Relaxed structures from a DFT study of these cases:
- tetrakis(dimethylamido)hafnium adsorbed on a full inhibitor layer of methanesulfonic acid (bound by MeSO3H → CH3SO3* + ½ H2; 6.1 per nm²) on bare W(110)
- the reaction Hf(NMe2)4 → C8H23HfN4* + H* (by C-H scission; Hf(NMe2)4 = tetrakis(dimethylamido)hafnium) at a full inhibitor layer of methanesulfonic acid (bound by MeSO3H → CH3SO3* + ½ H2; 6.1 per nm²) on bare W(110)
- the reaction Hf(NMe2)4 → Hf(NMe2)3* + NMe2* (Hf(NMe2)4 = tetrakis(dimethylamido)hafnium) at a full inhibitor layer of methanesulfonic acid (bound by MeSO3H → CH3SO3* + ½ H2; 6.1 per nm²) on bare W(110)
- the reaction [CH3O3S]* + Hf(NMe2)4 → NMe2* + [CH3O3S]Hf(NMe2)3* (Hf(NMe2)4 = tetrakis(dimethylamido)hafnium) at a full inhibitor layer of methanesulfonic acid (bound by MeSO3H → CH3SO3* + ½ H2; 6.1 per nm²) on bare W(110)
- tetrakis(dimethylamido)hafnium adsorbed on a full inhibitor layer of methanesulfonic acid (bound by MeSO3H → CH3SO3* + ½ H2; 6.1 per nm²), less one molecule per cell, on bare W(110)
- the reaction Hf(NMe2)4 → C8H23HfN4* + H* (by C-H scission; Hf(NMe2)4 = tetrakis(dimethylamido)hafnium) at a full inhibitor layer of methanesulfonic acid (bound by MeSO3H → CH3SO3* + ½ H2; 6.1 per nm²), less one molecule per cell, on bare W(110)
- the reaction [CH3O3S]* + Hf(NMe2)4 → NMe2* + [CH3O3S]Hf(NMe2)3* (Hf(NMe2)4 = tetrakis(dimethylamido)hafnium) at a full inhibitor layer of methanesulfonic acid (bound by MeSO3H → CH3SO3* + ½ H2; 6.1 per nm²), less one molecule per cell, on bare W(110)
- the reaction Hf(NMe2)4 → Hf(NMe2)3* + NMe2* (Hf(NMe2)4 = tetrakis(dimethylamido)hafnium) at a full inhibitor layer of methanesulfonic acid (bound by MeSO3H → CH3SO3* + ½ H2; 6.1 per nm²), less one molecule per cell, on bare W(110)

They can include metastable forms and reference structures, such as a clean host or a free molecule. Learned potentials proposed many of the starting structures, and made any amorphous part.

A slab (C9H27O27S9W84), relaxed in r2SCAN+rVV10 with the first 42 atoms held:
156
Lattice="12.9382 0 0 -5.9863 11.47 0 0 0 25" pbc="T T F"
W 3.862 0.273 6
W 11.586 0.819 6
W 6.373 1.365 6
W 1.159 1.912 6
W 8.883 2.458 6
W 3.669 3.004 6
W -1.545 3.55 6
W 6.179 4.096 6
W 0.965 4.643 6
W 8.69 5.189 6
W 3.476 5.735 6
W -1.738 6.281 6
W 5.986 6.827 6
W 0.772 7.374 6
W 8.497 7.92 6
W 3.283 8.466 6
W -1.931 9.012 6
W 5.793 9.558 6
W 0.579 10.104 6
W -4.635 10.651 6
W 3.09 11.197 6
W 0 0 8.235
W 7.724 0.546 8.235
W 2.51 1.092 8.235
W 10.235 1.639 8.235
W 5.021 2.185 8.235
W -0.193 2.731 8.235
W 7.531 3.277 8.235
W 2.317 3.823 8.235
W 10.042 4.37 8.235
W 4.828 4.916 8.235
W -0.386 5.462 8.235
W 7.338 6.008 8.235
W 2.124 6.554 8.235
W -3.09 7.101 8.235
W 4.635 7.647 8.235
W -0.579 8.193 8.235
W 7.145 8.739 8.235
W 1.931 9.285 8.235
W -3.283 9.832 8.235
W 4.441 10.378 8.235
W -0.772 10.924 8.235
W 3.103 11.197 10.445
W 3.869 0.273 10.475
W 11.594 0.834 10.456
W 6.376 1.364 10.477
W 1.165 1.915 10.472
W 8.879 2.471 10.464
W 3.664 2.986 10.455
W -1.537 3.56 10.466
W 6.18 4.091 10.462
W 0.957 4.642 10.474
W 8.689 5.191 10.475
W 3.472 5.737 10.465
W -1.743 6.286 10.486
W 5.977 6.835 10.476
W 0.754 7.363 10.469
W 8.497 7.917 10.475
W 3.272 8.47 10.457
W -1.924 9.006 10.478
W 5.78 9.562 10.461
W 0.578 10.087 10.473
W -4.613 10.661 10.458
W 7.726 0.546 12.638
W 10.241 1.631 12.571
W 2.272 3.801 12.628
W 4.793 4.874 12.619
W 2.148 6.596 12.64
W 7.149 8.744 12.636
W 1.942 9.284 12.586
W -3.256 9.872 12.643
W 4.418 10.387 12.631
W -5.924 11.462 12.578
W 5.068 2.174 12.667
W -0.226 2.713 12.674
W 7.558 3.3 12.684
W 10.053 4.374 12.705
W -0.371 5.421 12.677
W 7.273 6.025 12.653
W -3.144 7.108 12.668
W 4.641 7.703 12.697
W -0.772 10.874 12.672
W 2.54 1.116 12.808
W -0.569 8.179 12.782
O 10.505 0.421 14.504
O 7.52 0.602 14.746
O 2.112 3.972 14.712
O 2.602 1.187 14.831
O 5.459 1.994 14.764
O 7.686 3.5 14.808
O 9.965 4.339 14.808
O 4.764 4.992 14.783
O 2.151 6.398 14.791
O 4.828 7.44 14.805
O -0.686 8.114 14.84
O 7.371 8.709 14.783
O -3.377 9.771 14.828
O -0.663 11.053 14.803
O 6.896 11.419 14.763
O -0.856 2.268 14.856
O 0.008 5.228 14.855
O 6.916 6.114 14.853
O -3.489 7.332 14.857
S 6.121 0.756 15.246
S 11.799 0.863 15.181
S 1.443 5.183 15.24
S -4.161 8.596 15.244
S 5.492 6.184 15.257
S 8.932 3.619 15.627
O 9.383 2.366 16.147
S 2.547 1.684 16.289
S -0.474 8.218 16.339
O 1.201 2.093 16.63
O 3.59 2.631 16.562
H 8.322 5.644 16.57
H -0.864 5.869 16.662
O 0.929 8.169 16.661
H -2.325 6.833 16.756
H -2.321 11.119 16.788
C 11.569 0.609 16.893
O -1.213 9.329 16.895
C 6.232 0.802 16.969
C 8.595 4.676 16.973
C 1.598 5.087 16.975
C 5.385 6.221 16.99
C -1.279 6.794 17.034
C -4.277 8.581 16.995
H 5.316 11.027 16.996
C 2.871 0.24 17.234
H 10.757 1.249 17.226
H 7.118 1.382 17.239
H 2.604 4.702 17.157
H 4.34 6.426 17.223
H 0.882 4.35 17.331
H 6.002 7.045 17.345
H 8.346 7.585 17.3
H 7.91 9.314 17.276
H -4.038 11.141 17.267
H 0.329 11.241 17.313
H -0.423 0.856 17.367
H 5.356 1.3 17.38
H 5.7 5.273 17.442
H 1.441 6.088 17.372
H -3.296 8.833 17.399
H 7.811 4.229 17.591
H 9.514 4.719 17.555
H -1.157 6.891 18.113
H 3.151 0.59 18.229
O 7.634 2.471 19.059
O 6.178 4.414 19.126
O 5.232 2.178 19.46
S 6.398 3.039 19.607
C 6.671 3.197 21.359
H 7.533 3.84 21.522
H 6.854 2.205 21.766
H 5.78 3.632 21.808

A slab (C16H48HfN4O24S8W84), relaxed in r2SCAN+rVV10 with the first 42 atoms held:
185
Lattice="12.9382 0 0 -5.9863 11.47 0 0 0 30" pbc="T T F"
W 3.862 0.273 6
W 11.586 0.819 6
W 6.373 1.365 6
W 1.159 1.912 6
W 8.883 2.458 6
W 3.669 3.004 6
W -1.545 3.55 6
W 6.179 4.096 6
W 0.965 4.643 6
W 8.69 5.189 6
W 3.476 5.735 6
W -1.738 6.281 6
W 5.986 6.827 6
W 0.772 7.374 6
W 8.497 7.92 6
W 3.283 8.466 6
W -1.931 9.012 6
W 5.793 9.558 6
W 0.579 10.104 6
W -4.635 10.651 6
W 3.09 11.197 6
W 0 0 8.235
W 7.724 0.546 8.235
W 2.51 1.092 8.235
W 10.235 1.639 8.235
W 5.021 2.185 8.235
W -0.193 2.731 8.235
W 7.531 3.277 8.235
W 2.317 3.823 8.235
W 10.042 4.37 8.235
W 4.828 4.916 8.235
W -0.386 5.462 8.235
W 7.338 6.008 8.235
W 2.124 6.554 8.235
W -3.09 7.101 8.235
W 4.635 7.647 8.235
W -0.579 8.193 8.235
W 7.145 8.739 8.235
W 1.931 9.285 8.235
W -3.283 9.832 8.235
W 4.441 10.378 8.235
W -0.772 10.924 8.235
W 3.666 2.993 10.449
W 5.776 9.543 10.447
W 3.855 0.273 10.46
W 11.579 0.815 10.458
W 6.366 1.36 10.471
W 1.164 1.928 10.461
W 8.887 2.453 10.48
W -1.543 3.56 10.469
W 6.185 4.086 10.456
W 0.96 4.649 10.477
W 8.703 5.196 10.461
W 3.478 5.738 10.455
W -1.726 6.294 10.478
W 5.992 6.828 10.467
W 0.769 7.387 10.49
W 8.503 7.918 10.471
W 3.28 8.474 10.478
W -1.927 9.011 10.482
W 0.576 10.092 10.482
W -4.639 10.654 10.455
W 3.09 11.189 10.475
W 6.915 11.452 12.535
W 7.674 0.558 12.641
W 7.565 3.284 12.64
W 2.315 3.827 12.631
W 4.824 4.858 12.612
W 7.336 5.997 12.631
W 2.179 6.59 12.64
W 7.155 8.745 12.639
W -3.297 9.886 12.649
W 2.453 1.117 12.69
W 10.207 1.635 12.666
W 5.015 2.176 12.655
W -0.193 2.697 12.664
W 10.088 4.426 12.653
W -0.336 5.443 12.688
W -3.116 7.124 12.675
W 4.69 7.62 12.651
W 1.937 9.294 12.72
W 4.451 10.369 12.708
W -0.819 10.893 12.65
W -0.581 8.19 12.775
O 7.334 0.705 14.763
O 2.082 1.206 14.848
O 9.972 1.866 14.824
O 5.225 2.01 14.833
O -0.048 2.487 14.788
O 2.22 4.012 14.777
O 4.884 4.894 14.811
O 7.081 5.991 14.837
O 2.219 6.449 14.82
O 4.987 7.336 14.847
O 7.364 8.678 14.822
O -0.799 11.037 14.797
O 7.881 3.246 14.879
O 10.071 4.315 14.864
O 0.082 5.273 14.886
O -3.457 7.365 14.855
O -0.622 8.114 14.909
O 2.067 9.529 14.875
O -3.421 9.813 14.856
O 4.4 10.162 14.856
H 6.754 11.014 14.91
S 5.931 0.764 15.223
S 5.658 6.077 15.222
S 9.304 3.116 15.255
S 1.514 5.225 15.252
S -4.157 8.604 15.255
S 0.848 1.596 15.587
S 3.197 9.981 15.729
C 12.841 0.137 15.83
H 11.849 0.432 16.167
H 3.362 7.727 16.379
S -0.596 8.172 16.404
H -2.415 6.63 16.526
H -5.56 11.019 16.579
O 2.946 11.121 16.571
H -0.871 5.832 16.762
O 1.116 2.138 16.891
O 0.751 8.062 16.931
C 3.551 8.675 16.864
O -1.341 9.3 16.927
C 5.998 0.748 16.964
C 9.352 3.025 17.009
C 1.641 5.148 16.996
C 5.681 6.018 16.982
C -1.444 6.719 17
C -4.241 8.557 17.013
H 2.68 4.896 17.203
H 4.595 8.792 17.153
H 4.982 0.774 17.346
H 6.559 1.63 17.269
H 8.932 2.06 17.292
H 10.4 3.081 17.303
H 1.01 4.33 17.335
H 6.168 5.083 17.257
H 4.658 6.04 17.348
H 8.454 7.534 17.294
H 7.914 9.239 17.335
H 0.521 11.305 17.263
H 8.787 3.861 17.417
H 1.361 6.123 17.391
H 6.236 6.876 17.352
H -3.262 8.856 17.391
H 3.596 2.671 17.744
H 2.88 8.823 17.705
H 3.077 0.196 17.913
H -1.527 6.859 18.078
C 3.491 2.7 18.841
H 0.741 9.69 18.84
C 3.02 0.35 19.002
H 2.44 2.952 19.04
H 2.574 11.386 18.979
H 6.682 3.014 19.112
H 1.962 0.536 19.24
H 4.113 3.513 19.232
N 3.859 1.442 19.459
H -2.67 10.881 19.481
H 6.421 4.607 19.84
C 0.481 9.968 19.869
C 8.238 0.102 20.014
C 6.862 3.612 20.018
H -0.597 9.803 19.976
H 7.952 3.745 20.105
N 0.834 11.339 20.186
H 8.494 1.133 20.273
H 0.989 9.259 20.543
H 2.85 10.912 20.664
Hf 5.388 1.185 20.791
N 6.292 2.964 21.178
H 2.61 1.065 22.095
H 6.051 4.717 22.338
C 6.509 3.717 22.391
N 4.569 0.426 22.49
H 7.581 3.862 22.594
C 3.168 0.506 22.849
H -3.271 10.975 22.934
H 0.38 11.023 23.141
H 6.071 3.192 23.241
C -0.667 11.104 23.444
H -1.071 10.084 23.531
H 3.024 1.006 23.819
H 5.292 0.079 24.45

A slab (C16H48HfN4O24S8W84), relaxed in r2SCAN+rVV10 with the first 42 atoms held:
185
Lattice="12.9382 0 0 -5.9863 11.47 0 0 0 30" pbc="T T F"
W 3.862 0.273 6
W 11.586 0.819 6
W 6.373 1.365 6
W 1.159 1.912 6
W 8.883 2.458 6
W 3.669 3.004 6
W -1.545 3.55 6
W 6.179 4.096 6
W 0.965 4.643 6
W 8.69 5.189 6
W 3.476 5.735 6
W -1.738 6.281 6
W 5.986 6.827 6
W 0.772 7.374 6
W 8.497 7.92 6
W 3.283 8.466 6
W -1.931 9.012 6
W 5.793 9.558 6
W 0.579 10.104 6
W -4.635 10.651 6
W 3.09 11.197 6
W 0 0 8.235
W 7.724 0.546 8.235
W 2.51 1.092 8.235
W 10.235 1.639 8.235
W 5.021 2.185 8.235
W -0.193 2.731 8.235
W 7.531 3.277 8.235
W 2.317 3.823 8.235
W 10.042 4.37 8.235
W 4.828 4.916 8.235
W -0.386 5.462 8.235
W 7.338 6.008 8.235
W 2.124 6.554 8.235
W -3.09 7.101 8.235
W 4.635 7.647 8.235
W -0.579 8.193 8.235
W 7.145 8.739 8.235
W 1.931 9.285 8.235
W -3.283 9.832 8.235
W 4.441 10.378 8.235
W -0.772 10.924 8.235
W 3.666 2.994 10.448
W 5.776 9.545 10.446
W 3.854 0.274 10.458
W 11.579 0.815 10.46
W 6.368 1.359 10.472
W 1.162 1.929 10.462
W 8.886 2.453 10.481
W -1.542 3.559 10.472
W 6.185 4.086 10.456
W 0.961 4.649 10.478
W 8.704 5.195 10.46
W 3.479 5.737 10.456
W -1.725 6.292 10.478
W 5.992 6.828 10.465
W 0.77 7.387 10.491
W 8.503 7.918 10.468
W 3.28 8.475 10.479
W -1.926 9.01 10.482
W 0.578 10.091 10.48
W -4.639 10.654 10.454
W 3.088 11.19 10.48
W 6.915 11.453 12.536
W 7.667 0.56 12.65
W 7.563 3.284 12.642
W 2.318 3.827 12.63
W 4.825 4.86 12.616
W 7.336 5.997 12.627
W 2.18 6.591 12.639
W 4.69 7.623 12.648
W 7.156 8.747 12.636
W -3.299 9.881 12.648
W -0.822 10.892 12.642
W 2.454 1.113 12.685
W 10.206 1.636 12.669
W 5.014 2.182 12.653
W -0.189 2.693 12.672
W 10.089 4.424 12.653
W -0.333 5.441 12.688
W -3.113 7.122 12.67
W 1.935 9.297 12.723
W 4.448 10.372 12.714
W -0.579 8.188 12.773
O 7.298 0.709 14.793
O 2.108 1.186 14.838
O 9.966 1.864 14.825
O 5.19 2.011 14.821
O -0.015 2.479 14.813
O 2.231 4.014 14.773
O 4.893 4.911 14.831
O 7.088 6.002 14.825
O 2.22 6.451 14.817
O -3.452 7.351 14.838
O 4.991 7.352 14.827
O 7.366 8.671 14.813
O -0.831 11.034 14.776
O 7.877 3.25 14.875
O 10.07 4.313 14.865
O 0.088 5.268 14.886
O -0.609 8.112 14.92
O 2.058 9.535 14.876
O -3.418 9.799 14.861
O 4.384 10.195 14.865
H 6.761 11.023 14.931
S 5.887 0.762 15.222
S 1.52 5.224 15.25
S 5.668 6.1 15.22
S -4.155 8.587 15.247
S 9.299 3.116 15.254
S 0.889 1.585 15.598
S 3.182 9.994 15.737
C -0.07 0.135 15.855
H 11.884 0.445 16.203
H 3.383 7.735 16.357
S -0.589 8.163 16.414
H -2.403 6.617 16.518
H -5.536 11.004 16.595
O 2.915 11.12 16.592
H -0.861 5.82 16.755
O 1.2 2.119 16.899
C 3.556 8.68 16.855
O -1.344 9.285 16.94
C 5.858 0.723 16.963
C 9.343 3.024 17.006
C 1.657 5.147 16.992
C 5.714 6.108 16.977
C -1.436 6.704 16.997
O 0.753 8.063 16.954
C -4.248 8.502 17
H 4.598 8.811 17.144
H 2.703 4.92 17.189
H 4.809 0.741 17.255
H 6.385 1.597 17.338
H 8.878 2.079 17.287
H 10.391 3.036 17.301
H 1.047 4.314 17.336
H 6.261 5.222 17.293
H 6.217 7.018 17.295
H 8.428 7.476 17.25
H 7.921 9.191 17.337
H 0.346 11.266 17.271
H 8.813 3.885 17.41
H 1.36 6.115 17.392
H 4.697 6.085 17.359
H -3.267 8.772 17.389
H 4.796 3.369 17.637
H 2.885 8.803 17.698
H -1.525 6.835 18.076
H -3.908 11.355 18.206
H 3.387 2.713 18.474
C 4.311 3.275 18.624
H 1.273 10.018 18.821
H -2.523 10.419 18.778
H 7.003 3.44 18.934
H 4.043 4.295 18.952
C -3.435 10.928 19.104
H 7.7 0.19 19.313
H -4.122 10.168 19.515
N 5.16 2.628 19.597
H 1.134 1.652 19.663
C 1.327 10.706 19.677
C 6.373 3.372 19.839
H -0.66 8.913 19.898
N 2.845 0.489 20.074
H 6.165 4.405 20.165
N 0.034 10.876 20.298
H 2.062 10.292 20.386
C 1.651 1.179 20.511
H 6.978 2.898 20.619
Hf 4.737 0.933 20.655
C -0.522 9.609 20.74
H 0.938 0.493 20.994
H 1.896 1.96 21.237
H -1.507 9.755 21.208
H 0.12 9.118 21.487
H 3.795 3.251 22.27
N 4.826 1.454 22.629
C 4.209 2.675 23.104
H -0.074 11.273 23.33
H 4.935 3.322 23.619
C 5.439 0.712 23.708
H 3.39 2.476 23.812
H 6.214 1.304 24.22
H 4.703 0.417 24.472

A slab (C8H24O24S8W84), relaxed in r2SCAN+rVV10 with the first 42 atoms held:
148
Lattice="12.9382 0 0 -5.9863 11.47 0 0 0 25" pbc="T T F"
W 3.862 0.273 6
W 11.586 0.819 6
W 6.373 1.365 6
W 1.159 1.912 6
W 8.883 2.458 6
W 3.669 3.004 6
W -1.545 3.55 6
W 6.179 4.096 6
W 0.965 4.643 6
W 8.69 5.189 6
W 3.476 5.735 6
W -1.738 6.281 6
W 5.986 6.827 6
W 0.772 7.374 6
W 8.497 7.92 6
W 3.283 8.466 6
W -1.931 9.012 6
W 5.793 9.558 6
W 0.579 10.104 6
W -4.635 10.651 6
W 3.09 11.197 6
W 0 0 8.235
W 7.724 0.546 8.235
W 2.51 1.092 8.235
W 10.235 1.639 8.235
W 5.021 2.185 8.235
W -0.193 2.731 8.235
W 7.531 3.277 8.235
W 2.317 3.823 8.235
W 10.042 4.37 8.235
W 4.828 4.916 8.235
W -0.386 5.462 8.235
W 7.338 6.008 8.235
W 2.124 6.554 8.235
W -3.09 7.101 8.235
W 4.635 7.647 8.235
W -0.579 8.193 8.235
W 7.145 8.739 8.235
W 1.931 9.285 8.235
W -3.283 9.832 8.235
W 4.441 10.378 8.235
W -0.772 10.924 8.235
W 3.667 2.993 10.447
W 5.776 9.544 10.447
W 3.855 0.274 10.457
W 11.577 0.815 10.459
W 6.366 1.36 10.472
W 1.163 1.929 10.46
W 8.886 2.453 10.481
W -1.542 3.559 10.471
W 6.185 4.086 10.455
W 0.962 4.648 10.477
W 8.705 5.196 10.462
W 3.479 5.737 10.454
W -1.725 6.293 10.478
W 5.992 6.828 10.465
W 0.77 7.386 10.491
W 8.503 7.918 10.469
W 3.28 8.476 10.478
W -1.927 9.008 10.482
W 0.577 10.091 10.482
W -4.64 10.654 10.454
W 3.088 11.19 10.478
W 6.914 11.453 12.535
W 7.67 0.559 12.648
W 7.563 3.283 12.642
W 2.316 3.828 12.629
W 4.823 4.856 12.611
W 7.336 5.997 12.629
W 2.181 6.59 12.639
W 4.69 7.622 12.648
W 7.154 8.747 12.638
W -3.299 9.883 12.648
W -0.821 10.892 12.644
W 2.456 1.117 12.684
W 10.206 1.635 12.668
W 5.015 2.178 12.655
W -0.19 2.694 12.669
W 10.089 4.426 12.654
W -0.335 5.441 12.687
W -3.116 7.123 12.673
W 1.937 9.295 12.722
W 4.449 10.371 12.714
W -0.579 8.187 12.779
O 7.308 0.707 14.792
O 2.107 1.193 14.83
O 9.968 1.864 14.824
O 5.2 2.007 14.829
O -0.019 2.481 14.804
O 2.228 4.013 14.772
O 4.886 4.902 14.815
O 7.083 5.996 14.833
O 2.219 6.448 14.821
O 4.988 7.344 14.837
O -3.457 7.361 14.85
O 7.363 8.676 14.82
O -0.821 11.031 14.785
O 7.877 3.247 14.875
O 10.07 4.313 14.866
O 0.085 5.268 14.885
O -0.612 8.106 14.908
O 2.059 9.537 14.875
O -3.422 9.808 14.853
O 4.388 10.185 14.864
H 6.765 11.024 14.927
S 5.898 0.759 15.225
S 1.517 5.221 15.25
S 5.66 6.087 15.217
S 9.3 3.115 15.254
S -4.158 8.599 15.252
S 0.889 1.591 15.593
S 3.186 9.99 15.736
C -0.065 0.138 15.849
H 11.889 0.442 16.202
H 3.369 7.731 16.357
S -0.595 8.162 16.406
H -2.411 6.617 16.51
H -5.523 11.012 16.587
O 2.925 11.118 16.589
H -0.868 5.821 16.759
O 1.195 2.128 16.891
O 0.748 8.056 16.94
C 3.546 8.674 16.856
O -1.348 9.288 16.92
C 5.893 0.727 16.972
C 9.342 3.017 17.006
C 1.645 5.136 16.994
C 5.685 6.053 16.977
C -1.445 6.706 16.992
C -4.243 8.548 17.01
H 2.683 4.88 17.199
H 4.587 8.798 17.151
H 4.851 0.722 17.284
H 6.415 1.617 17.32
H 8.897 2.061 17.28
H 10.39 3.046 17.302
H 1.013 4.317 17.329
H 6.195 5.137 17.269
H 4.661 6.06 17.343
H 6.218 6.932 17.331
H 8.454 7.523 17.286
H 7.909 9.225 17.331
H 0.412 11.286 17.282
H 8.797 3.865 17.415
H 1.366 6.11 17.394
H -3.265 8.847 17.389
H 2.868 8.804 17.693
H -1.537 6.846 18.069

A slab (C8H24O24S8W84), relaxed in r2SCAN+rVV10 with the first 42 atoms held:
148
Lattice="12.9382 0 0 -5.9863 11.47 0 0 0 25" pbc="T T F"
W 3.862 0.273 6
W 11.586 0.819 6
W 6.373 1.365 6
W 1.159 1.912 6
W 8.883 2.458 6
W 3.669 3.004 6
W -1.545 3.55 6
W 6.179 4.096 6
W 0.965 4.643 6
W 8.69 5.189 6
W 3.476 5.735 6
W -1.738 6.281 6
W 5.986 6.827 6
W 0.772 7.374 6
W 8.497 7.92 6
W 3.283 8.466 6
W -1.931 9.012 6
W 5.793 9.558 6
W 0.579 10.104 6
W -4.635 10.651 6
W 3.09 11.197 6
W 0 0 8.235
W 7.724 0.546 8.235
W 2.51 1.092 8.235
W 10.235 1.639 8.235
W 5.021 2.185 8.235
W -0.193 2.731 8.235
W 7.531 3.277 8.235
W 2.317 3.823 8.235
W 10.042 4.37 8.235
W 4.828 4.916 8.235
W -0.386 5.462 8.235
W 7.338 6.008 8.235
W 2.124 6.554 8.235
W -3.09 7.101 8.235
W 4.635 7.647 8.235
W -0.579 8.193 8.235
W 7.145 8.739 8.235
W 1.931 9.285 8.235
W -3.283 9.832 8.235
W 4.441 10.378 8.235
W -0.772 10.924 8.235
W 3.673 3.01 10.429
W -4.65 10.639 10.439
W 3.853 0.272 10.452
W 11.574 0.816 10.473
W 6.369 1.363 10.468
W 1.152 1.911 10.469
W 8.882 2.456 10.476
W -1.538 3.554 10.478
W 6.182 4.091 10.451
W 0.963 4.645 10.48
W 8.704 5.196 10.463
W 3.474 5.739 10.462
W -1.724 6.292 10.481
W 5.989 6.833 10.464
W 0.774 7.381 10.495
W 8.507 7.918 10.47
W 3.281 8.475 10.481
W -1.919 9 10.473
W 5.781 9.563 10.464
W 0.578 10.089 10.482
W 3.09 11.193 10.479
W 7.667 0.565 12.647
W 2.507 1.099 12.556
W 5.016 2.184 12.648
W 7.545 3.293 12.634
W 2.315 3.796 12.637
W 4.82 4.861 12.612
W 7.33 6.007 12.628
W 7.157 8.745 12.635
W -3.287 9.877 12.624
W -0.815 10.887 12.638
W 10.179 1.646 12.66
W -0.2 2.699 12.683
W 10.08 4.43 12.652
W -0.338 5.437 12.688
W 2.179 6.581 12.653
W -3.117 7.13 12.686
W 4.688 7.627 12.655
W 1.937 9.293 12.723
W 4.44 10.377 12.713
W 6.945 11.458 12.658
W -0.573 8.176 12.779
O 0.073 0.053 14.791
O 7.297 0.721 14.797
O 9.892 1.887 14.843
O 5.173 1.995 14.829
O 7.812 3.281 14.837
O 2.186 3.938 14.769
O 4.885 4.907 14.818
O 7.079 6.018 14.839
O 4.979 7.353 14.84
O 7.361 8.736 14.797
O -3.403 9.871 14.799
O -0.817 11.019 14.779
O -0.247 2.471 14.873
O 10.018 4.334 14.869
O 0.063 5.234 14.88
O 2.217 6.379 14.857
O -3.471 7.429 14.886
O -0.628 8.094 14.912
O 2.057 9.551 14.884
O 4.388 10.217 14.871
S 5.886 0.756 15.223
S 9.229 3.146 15.242
S 1.493 5.155 15.246
S 5.654 6.096 15.216
S -4.163 8.69 15.236
S 0.276 1.283 15.602
S 3.187 10.006 15.738
O 1.613 1.423 16.109
H 3.361 7.744 16.352
S -0.584 8.122 16.408
H 11.12 0.865 16.597
H -1.042 5.795 16.609
H -2.521 6.742 16.64
O 2.921 11.13 16.601
O 0.758 7.929 16.921
C 3.545 8.685 16.854
C 5.87 0.724 16.97
C 12.125 1.05 16.972
C 9.191 3.091 16.999
C 1.58 4.996 16.992
C 5.669 6.058 16.978
C -1.497 6.702 16.99
C -4.254 8.788 16.986
O -1.268 9.277 16.954
H 4.586 8.802 17.15
H 2.619 4.768 17.223
H -4.915 9.625 17.205
H 4.826 0.66 17.271
H 6.336 1.643 17.32
H 8.805 2.112 17.282
H 8.556 3.903 17.346
H 0.957 4.145 17.261
H 6.157 5.131 17.27
H 4.642 6.085 17.334
H 6.217 6.925 17.338
H 0.436 11.312 17.286
H 10.21 3.223 17.357
H 1.249 5.932 17.437
H 8.274 7.851 17.358
H -3.245 8.971 17.353
H 12.493 0.189 17.528
H -0.765 1.938 17.6
H 2.864 8.813 17.69
H -1.439 6.757 18.077
